Relaxed point defects in Ag3SbS4 (Pmn21)

Each is one defect in a periodic cell, named by the atoms that it adds and removes. Nearby atoms may have rearranged, and its site needn't be the most stable one. Unless it was free, the lattice is the bulk crystal's, which may come from another functional.

One Ag vacancy (Ag17S24Sb6, charge +1), loosely relaxed in r2SCAN:
47
Lattice="0 7.1066 -6.7604 8.0638 0 -6.7604 -8.0638 -7.1066 -6.7604" pbc="T T T"
Sb 0.004 -1.415 -17.065
Ag 1.984 2.4 -16.893
S -1.975 -2.458 -16.224
S 0.065 0.793 -16.132
Ag 1.876 -2.178 -13.734
Sb -4.224 1.121 -13.684
Sb 3.995 1.239 -13.675
Ag 6.024 4.799 -13.702
Ag -1.847 -2.646 -13.624
Ag -0.019 1.359 -13.623
S -3.859 -1.198 -13.002
S -2.24 2.361 -12.926
S 2.096 2.505 -12.895
S -0.148 -0.989 -12.659
S -0.741 -4.639 -12.531
S 1.203 -4.376 -12.529
Ag -4.164 -1.176 -10.462
Ag -2.08 2.343 -10.43
Ag -6.014 -5.017 -10.347
Sb -0.038 -1.163 -10.297
Ag 4.046 -1.104 -10.31
Ag 6.023 2.203 -10.285
Ag 1.928 2.349 -10.316
Ag 3.988 5.999 -10.29
Ag -1.755 -4.745 -10.129
S -2.003 -2.354 -9.564
S -6.111 -2.521 -9.468
S 1.921 -2.3 -9.469
S -1.953 4.728 -9.495
S 1.913 4.749 -9.471
S -0.087 1.044 -9.435
S -3.852 -5.867 -9.33
S -4.062 1.178 -9.313
S 3.919 1.21 -9.302
Ag -2.074 -2.376 -6.995
Ag 2.17 -2.149 -6.889
Ag -0.03 1.039 -6.887
Sb 4.158 1.45 -6.905
Ag 2.05 4.717 -6.851
S -4.078 -1.01 -6.118
S 4.125 -0.846 -6.082
S 2.032 2.298 -6.119
S -2.127 2.357 -6.112
S -0.031 -1.311 -5.913
S 0.008 5.901 -5.877
Sb -0.02 -1.206 -3.507
S -0.016 0.964 -2.615

One Ag vacancy (Ag17S24Sb6, atomic moments summing to 0.7 μB), loosely relaxed in r2SCAN:
47
Lattice="0 7.1066 -6.7604 8.0638 0 -6.7604 -8.0638 -7.1066 -6.7604" pbc="T T T"
Sb -0.004 -1.383 -17.023
Ag 1.937 2.354 -16.96
S -1.973 -2.451 -16.21
S 0.058 0.802 -16.052
Ag 1.881 -2.088 -13.783
Sb -4.211 1.102 -13.682
Sb 3.964 1.267 -13.685
Ag 6.056 4.847 -13.652
Ag -1.961 -2.876 -13.512
Ag -0.064 1.275 -13.477
S -3.811 -1.217 -13.044
S -2.273 2.389 -12.916
S 2.062 2.535 -12.924
S -0.588 -4.854 -12.748
S 1.321 -4.391 -12.663
S -0.215 -1.155 -12.653
Ag -4.161 -1.18 -10.504
Ag -2.051 2.318 -10.414
Ag -1.699 -4.788 -10.274
Sb -0.046 -1.197 -10.276
Ag 6.049 2.214 -10.323
Ag 1.951 2.379 -10.343
Ag 3.992 6.067 -10.306
Ag 4.06 -1.062 -10.234
S -1.994 -2.383 -9.565
S -6.117 -2.526 -9.501
S 1.907 -2.32 -9.466
S -1.961 4.712 -9.458
S -0.058 1.014 -9.444
S 1.931 4.773 -9.45
S -3.884 -5.779 -9.327
S -4.07 1.179 -9.321
S 3.938 1.277 -9.257
Ag -2.114 -2.336 -7.004
Ag 2.222 -2.064 -6.89
Ag -0.049 0.99 -6.863
Sb 4.152 1.586 -6.871
Ag 2.033 4.763 -6.819
S -4.095 -0.96 -6.072
S 4.162 -0.733 -6.078
S 1.974 2.332 -6.132
S -2.141 2.365 -6.133
S -0.036 -1.347 -5.876
S 0.033 5.968 -5.837
Ag 2.003 2.044 -3.64
Sb -0.028 -1.227 -3.482
S -0.038 0.928 -2.58
